Relaxed structures: P4/mmm TiAl(001) on Fm-3m RbCl(100)

13 cells of TiAl(001) on 5 of RbCl(100), with [2-30] along [01-3]; the film is strained by +2.4% and +2.4% in the plane and −2.6% along its normal. The learned potential PET-MAD placed the film on the substrate, for up to three pairs of terminations. DFT then relaxed up to 6 Å on each side of the interface, with the rest of the substrate held and the rest of the film rigid, and the same atoms of each slab alone.

The interface (39 Al, 30 Cl, 30 Rb and 39 Ti atoms), relaxed in r2SCAN+rVV10:
138
Lattice="4.634 9.268 0 -9.268 4.634 0 0 0 43.2" pbc="T T F"
Cl -0.005 0.005 7.018
Rb -2.32 2.321 7.021
Cl -4.639 4.639 7.018
Cl -0.005 4.639 7.018
Rb -6.954 6.955 7.021
Rb -2.32 6.955 7.021
Rb 2.314 6.955 7.021
Cl -4.639 9.273 7.018
Cl -0.005 9.273 7.018
Rb -2.32 11.589 7.021
Cl -2.314 2.325 10.268
Rb -9.26 4.642 10.278
Rb -4.626 4.642 10.278
Rb 0.008 4.642 10.278
Cl -6.948 6.958 10.268
Cl -2.314 6.959 10.268
Cl 2.32 6.959 10.268
Rb -4.626 9.276 10.278
Rb 0.008 9.276 10.278
Cl -2.314 11.592 10.268
Cl 0 0 13.563
Rb -2.317 2.317 13.563
Cl -4.634 4.634 13.563
Cl 0 4.634 13.563
Rb -6.951 6.951 13.563
Rb -2.317 6.951 13.563
Rb 2.317 6.951 13.563
Cl -4.634 9.268 13.563
Cl 0 9.268 13.563
Rb -2.317 11.585 13.563
Rb 0 0 16.84
Cl -2.317 2.317 16.84
Rb -4.634 4.634 16.84
Rb 0 4.634 16.84
Cl -6.951 6.951 16.84
Cl -2.317 6.951 16.84
Cl 2.317 6.951 16.84
Rb -4.634 9.268 16.84
Rb 0 9.268 16.84
Cl -2.317 11.585 16.84
Cl -0.016 4.584 20.031
Rb -2.333 2.312 20.137
Cl -4.686 4.607 20.077
Rb -7.016 6.9 20.141
Cl -4.605 9.205 20.083
Cl -0.002 9.255 20.082
Rb -2.329 11.543 20.061
Cl -4.673 13.809 20.078
Rb 2.298 6.848 20.159
Rb -2.284 6.896 20.151
Rb -0.025 4.497 23.293
Rb -4.585 4.862 23.327
Rb -4.707 8.826 23.315
Rb 0.296 9.108 23.319
Rb 4.265 9.227 23.323
Cl -2.511 2.495 23.401
Cl -7.259 6.669 23.4
Cl 2.44 6.527 23.47
Cl -2.023 6.988 23.454
Cl -2.353 11.372 24.905
Ti -2.533 2.981 26.435
Ti 2.46 5.911 26.448
Ti -1.511 6.942 26.43
Ti -7.848 6.582 26.458
Ti -6.446 4.088 26.683
Ti -0.042 4.446 26.734
Ti -5.358 8.011 26.741
Ti 1.029 8.4 26.737
Ti -2.903 9.435 26.68
Ti -0.391 10.851 26.685
Ti -4.312 11.941 26.678
Ti -3.986 5.508 26.753
Ti 3.533 9.772 26.756
Al -0.566 2.486 28.495
Al -4.465 3.531 28.522
Al 1.926 3.922 28.489
Al -8.393 4.651 28.523
Al -2.001 4.972 28.492
Al -5.964 6.054 28.532
Al 0.486 6.412 28.486
Al -3.379 7.47 28.53
Al 2.987 7.788 28.529
Al -0.95 8.87 28.518
Al -4.88 9.99 28.519
Al 1.571 10.373 28.532
Al -2.354 11.396 28.557
Ti -0.039 4.447 30.449
Ti -2.524 3.024 30.529
Ti -6.457 4.102 30.491
Ti -3.944 5.51 30.474
Ti 2.448 5.867 30.521
Ti -7.884 6.595 30.523
Ti -1.459 6.932 30.526
Ti -5.399 8.014 30.475
Ti 1.027 8.351 30.474
Ti -2.886 9.422 30.488
Ti 3.531 9.806 30.474
Ti -0.38 10.864 30.489
Ti -4.329 11.927 30.49
Al -0.572 2.485 32.478
Al -4.494 3.554 32.478
Al 1.923 3.911 32.478
Al -8.415 4.624 32.478
Al -1.998 4.98 32.478
Al -5.919 6.05 32.478
Al 0.497 6.406 32.478
Al -3.424 7.476 32.478
Al 2.992 7.832 32.478
Al -0.929 8.902 32.478
Al -4.85 9.971 32.478
Al 1.566 10.327 32.478
Al -2.355 11.397 32.478
Ti -2.534 3.018 34.454
Ti -6.455 4.087 34.454
Ti -0.038 4.444 34.454
Ti -3.959 5.513 34.454
Ti 2.457 5.87 34.454
Ti -7.88 6.582 34.454
Ti -1.464 6.939 34.454
Ti -5.385 8.008 34.454
Ti 1.031 8.365 34.454
Ti -2.89 9.434 34.454
Ti 3.526 9.791 34.454
Ti -0.395 10.86 34.454
Ti -4.316 11.929 34.454
Al -0.573 2.483 36.299
Al -4.494 3.553 36.299
Al 1.922 3.909 36.299
Al -8.415 4.622 36.299
Al -1.999 4.978 36.299
Al -5.92 6.048 36.299
Al 0.496 6.404 36.299
Al -3.425 7.474 36.299
Al 2.991 7.83 36.299
Al -0.93 8.899 36.299
Al -4.851 9.969 36.299
Al 1.566 10.325 36.299
Al -2.356 11.395 36.299

The strained slab of P4/mmm TiAl(001) alone (39 Al and 39 Ti atoms), relaxed in r2SCAN+rVV10:
78
Lattice="4.634 9.268 0 -9.268 4.634 0 0 0 23.04" pbc="T T F"
Ti -2.532 3.011 6.648
Ti -6.453 4.081 6.648
Ti -0.037 4.437 6.648
Ti -3.958 5.506 6.648
Ti 2.459 5.863 6.648
Ti -7.879 6.576 6.648
Ti -1.462 6.932 6.648
Ti -5.383 8.002 6.648
Ti 1.033 8.358 6.648
Ti -2.888 9.428 6.648
Ti 3.528 9.784 6.648
Ti -0.393 10.853 6.648
Ti -4.314 11.923 6.648
Al -0.571 2.477 8.526
Al -4.492 3.546 8.526
Al 1.924 3.902 8.526
Al -8.413 4.615 8.526
Al -1.997 4.972 8.526
Al -5.918 6.041 8.526
Al 0.498 6.398 8.526
Al -3.423 7.467 8.526
Al 2.993 7.824 8.526
Al -0.928 8.893 8.526
Al -4.849 9.962 8.526
Al 1.567 10.319 8.526
Al -2.353 11.388 8.526
Ti -2.532 3.011 10.515
Ti -6.453 4.08 10.515
Ti -0.037 4.437 10.515
Ti -3.958 5.506 10.515
Ti 2.459 5.863 10.515
Ti -7.879 6.576 10.515
Ti -1.463 6.932 10.515
Ti -5.384 8.002 10.515
Ti 1.033 8.358 10.515
Ti -2.888 9.428 10.515
Ti 3.528 9.784 10.515
Ti -0.393 10.853 10.515
Ti -4.314 11.923 10.515
Al -0.571 2.477 12.494
Al -4.492 3.546 12.494
Al 1.924 3.903 12.494
Al -8.413 4.615 12.494
Al -1.997 4.972 12.494
Al -5.918 6.041 12.494
Al 0.498 6.398 12.494
Al -3.423 7.467 12.494
Al 2.993 7.824 12.494
Al -0.928 8.893 12.494
Al -4.849 9.962 12.494
Al 1.568 10.319 12.494
Al -2.354 11.388 12.494
Ti -2.532 3.01 14.469
Ti -6.453 4.079 14.469
Ti -0.037 4.435 14.469
Ti -3.958 5.505 14.469
Ti 2.458 5.861 14.469
Ti -7.879 6.574 14.469
Ti -1.463 6.931 14.469
Ti -5.384 8 14.469
Ti 1.032 8.356 14.469
Ti -2.889 9.426 14.469
Ti 3.527 9.782 14.469
Ti -0.394 10.852 14.469
Ti -4.315 11.921 14.469
Al -0.572 2.475 16.315
Al -4.493 3.544 16.315
Al 1.923 3.901 16.315
Al -8.414 4.614 16.315
Al -1.998 4.97 16.315
Al -5.919 6.039 16.315
Al 0.497 6.396 16.315
Al -3.424 7.465 16.315
Al 2.993 7.822 16.315
Al -0.928 8.891 16.315
Al -4.849 9.96 16.315
Al 1.567 10.317 16.315
Al -2.354 11.386 16.315

The interface (39 Al, 30 Cl, 30 Rb and 39 Ti atoms), relaxed in r2SCAN+rVV10:
138
Lattice="4.634 9.268 0 -9.268 4.634 0 0 0 43.2" pbc="T T F"
Cl -0.005 0.005 6.88
Rb -2.32 2.321 6.883
Cl -4.639 4.639 6.88
Cl -0.005 4.639 6.88
Rb -6.954 6.955 6.883
Rb -2.32 6.955 6.883
Rb 2.314 6.955 6.883
Cl -4.639 9.273 6.88
Cl -0.005 9.273 6.88
Rb -2.32 11.589 6.883
Cl -2.314 2.325 10.13
Rb -9.26 4.642 10.14
Rb -4.626 4.642 10.14
Rb 0.008 4.642 10.14
Cl -6.948 6.958 10.13
Cl -2.314 6.959 10.13
Cl 2.32 6.959 10.13
Rb -4.626 9.276 10.14
Rb 0.008 9.276 10.14
Cl -2.314 11.592 10.13
Cl 0 0 13.425
Rb -2.317 2.317 13.425
Cl -4.634 4.634 13.425
Cl 0 4.634 13.425
Rb -6.951 6.951 13.425
Rb -2.317 6.951 13.425
Rb 2.317 6.951 13.425
Cl -4.634 9.268 13.425
Cl 0 9.268 13.425
Rb -2.317 11.585 13.425
Rb 0 0 16.702
Cl -2.317 2.317 16.702
Rb -4.634 4.634 16.702
Rb 0 4.634 16.702
Cl -6.951 6.951 16.702
Cl -2.317 6.951 16.702
Cl 2.317 6.951 16.702
Rb -4.634 9.268 16.702
Rb 0 9.268 16.702
Cl -2.317 11.585 16.702
Rb -2.3 2.324 19.918
Cl -4.621 4.627 19.936
Rb -2.312 6.94 19.944
Rb 2.336 6.928 19.943
Rb -2.285 11.56 19.913
Cl 0.048 4.649 19.965
Rb -6.955 6.907 19.963
Cl 0.052 9.22 19.976
Cl -4.656 9.266 19.97
Cl -4.656 13.851 19.973
Cl -2.375 11.555 23.047
Cl -2.305 2.214 23.061
Cl -6.929 6.939 23.146
Cl -2.179 6.884 23.113
Rb -0.043 4.486 23.236
Rb -4.61 4.57 23.228
Rb -4.489 9.1 23.237
Rb -9.196 4.637 23.265
Rb -0.062 9.335 23.268
Cl 2.442 6.618 24.294
Al 2.501 6.403 26.659
Al -7.83 7.082 26.83
Al -1.414 7.453 26.838
Al -2.82 9.95 26.844
Al -1.066 1.035 26.855
Al -2.504 3.529 26.851
Al -6.378 4.585 26.858
Al -0.04 4.934 26.876
Al -3.915 6.001 26.857
Al -5.297 8.471 26.858
Al 1.059 8.943 26.876
Al -0.341 11.386 26.855
Al -4.206 12.468 26.866
Ti 1.981 4.43 28.582
Ti 0.557 6.918 28.603
Ti 3.043 8.332 28.615
Ti -4.807 10.486 28.597
Ti -3.023 1.583 28.72
Ti -0.529 2.978 28.683
Ti -4.441 4.059 28.746
Ti -8.349 5.144 28.691
Ti -1.96 5.483 28.698
Ti -5.863 6.551 28.691
Ti -3.357 7.976 28.686
Ti -0.89 9.419 28.709
Ti -2.293 11.908 28.714
Al -1.052 1.017 30.708
Al -2.469 3.53 30.721
Al -6.409 4.603 30.72
Al 0.032 4.959 30.696
Al -3.907 6.032 30.718
Al 2.51 6.374 30.685
Al -7.825 7.111 30.703
Al -1.395 7.444 30.707
Al -5.34 8.534 30.696
Al 1.091 8.858 30.702
Al -2.858 9.942 30.708
Al -0.344 11.363 30.724
Al -4.278 12.433 30.7
Ti -3.015 1.567 32.691
Ti -0.52 2.993 32.691
Ti -4.441 4.062 32.691
Ti 1.975 4.419 32.691
Ti -8.362 5.132 32.691
Ti -1.946 5.488 32.691
Ti -5.867 6.558 32.691
Ti 0.55 6.914 32.691
Ti -3.371 7.984 32.691
Ti 3.045 8.34 32.691
Ti -0.876 9.409 32.691
Ti -4.797 10.479 32.691
Ti -2.302 11.905 32.691
Al -1.053 1.036 34.659
Al -2.479 3.531 34.659
Al -6.4 4.6 34.659
Al 0.016 4.957 34.659
Al -3.905 6.026 34.659
Al 2.511 6.383 34.659
Al -7.826 7.095 34.659
Al -1.41 7.452 34.659
Al -5.331 8.521 34.659
Al 1.086 8.878 34.659
Al -2.836 9.947 34.659
Al -0.34 11.373 34.659
Al -4.261 12.442 34.659
Ti -3.017 1.566 36.518
Ti -0.521 2.992 36.518
Ti -4.443 4.062 36.518
Ti 1.974 4.418 36.518
Ti -8.364 5.131 36.518
Ti -1.947 5.487 36.518
Ti -5.868 6.557 36.518
Ti 0.548 6.913 36.518
Ti -3.373 7.983 36.518
Ti 3.043 8.339 36.518
Ti -0.878 9.409 36.518
Ti -4.799 10.478 36.518
Ti -2.304 11.904 36.518

The strained slab of P4/mmm TiAl(001) alone (39 Al and 39 Ti atoms), relaxed in r2SCAN+rVV10:
78
Lattice="4.634 9.268 0 -9.268 4.634 0 0 0 23.04" pbc="T T F"
Al -1.048 1.003 6.64
Al -2.474 3.499 6.64
Al -6.395 4.568 6.64
Al 0.021 4.925 6.64
Al -3.9 5.994 6.64
Al 2.517 6.35 6.64
Al -7.821 7.063 6.64
Al -1.405 7.42 6.64
Al -5.326 8.489 6.64
Al 1.091 8.845 6.64
Al -2.83 9.915 6.64
Al -0.335 11.341 6.64
Al -4.256 12.41 6.64
Ti -3.009 1.538 8.47
Ti -0.513 2.964 8.47
Ti -4.434 4.033 8.47
Ti 1.982 4.39 8.47
Ti -8.355 5.103 8.47
Ti -1.939 5.459 8.47
Ti -5.86 6.529 8.47
Ti 0.556 6.885 8.47
Ti -3.365 7.955 8.47
Ti 3.051 8.311 8.47
Ti -0.87 9.38 8.47
Ti -4.791 10.45 8.47
Ti -2.296 11.876 8.47
Al -1.048 1.003 10.505
Al -2.474 3.499 10.505
Al -6.395 4.568 10.505
Al 0.021 4.925 10.505
Al -3.9 5.994 10.505
Al 2.516 6.35 10.505
Al -7.821 7.063 10.505
Al -1.405 7.42 10.505
Al -5.326 8.489 10.505
Al 1.091 8.846 10.505
Al -2.831 9.915 10.505
Al -0.335 11.341 10.505
Al -4.256 12.41 10.505
Ti -3.009 1.538 12.488
Ti -0.513 2.964 12.488
Ti -4.435 4.034 12.488
Ti 1.982 4.39 12.488
Ti -8.356 5.103 12.488
Ti -1.939 5.459 12.488
Ti -5.86 6.529 12.488
Ti 0.556 6.885 12.488
Ti -3.365 7.955 12.488
Ti 3.051 8.311 12.488
Ti -0.87 9.38 12.488
Ti -4.791 10.45 12.488
Ti -2.296 11.876 12.488
Al -1.047 1.007 14.456
Al -2.473 3.502 14.456
Al -6.394 4.571 14.456
Al 0.022 4.928 14.456
Al -3.899 5.997 14.456
Al 2.518 6.354 14.456
Al -7.82 7.066 14.456
Al -1.403 7.423 14.456
Al -5.324 8.492 14.456
Al 1.092 8.849 14.456
Al -2.829 9.918 14.456
Al -0.334 11.344 14.456
Al -4.255 12.413 14.456
Ti -3.01 1.537 16.315
Ti -0.515 2.963 16.315
Ti -4.436 4.033 16.315
Ti 1.98 4.389 16.315
Ti -8.357 5.102 16.315
Ti -1.941 5.458 16.315
Ti -5.862 6.528 16.315
Ti 0.554 6.884 16.315
Ti -3.367 7.954 16.315
Ti 3.05 8.31 16.315
Ti -0.872 9.38 16.315
Ti -4.793 10.449 16.315
Ti -2.297 11.875 16.315
